Relaxed crystal structures

ScIrAl (Pnma), relaxed in r2SCAN:
{"group": "Pnma", "cell": {"a": 6.428, "b": 4.162, "c": 7.634}, "sites": [["Sc", "4c", 0.0306, 0.25, 0.1748], ["Ir", "4c", 0.2592, 0.25, 0.8755], ["Al", "4c", 0.1429, 0.25, 0.5567]]}

ScRhAl (Pnma), relaxed in r2SCAN:
{"group": "Pnma", "cell": {"a": 6.379, "b": 4.189, "c": 7.596}, "sites": [["Sc", "4c", 0.0318, 0.25, 0.1783], ["Rh", "4c", 0.2565, 0.25, 0.8797], ["Al", "4c", 0.143, 0.25, 0.5589]]}
